Relaxed crystal structures

Bi10Se3 (R-3m), relaxed in HSE06+D3:
{"group": "R-3m", "cell": {"a": 4.333, "c": 73.601}, "sites": [["Bi", "6c", 0, 0, 0.0727], ["Bi", "6c", 0, 0, 0.1505], ["Bi", "6c", 0, 0, 0.238], ["Bi", "6c", 0, 0, 0.3098], ["Bi", "6c", 0, 0, 0.4613], ["Se", "3a", 0, 0, 0], ["Se", "6c", 0, 0, 0.3762]]}

Sb10Se3 (R-3m), relaxed in HSE06+D3:
{"group": "R-3m", "cell": {"a": 4.17, "c": 70.902}, "sites": [["Sb", "6c", 0, 0, 0.0759], ["Sb", "6c", 0, 0, 0.1511], ["Sb", "6c", 0, 0, 0.2356], ["Sb", "6c", 0, 0, 0.3091], ["Sb", "6c", 0, 0, 0.4627], ["Se", "3a", 0, 0, 0], ["Se", "6c", 0, 0, 0.3779]]}
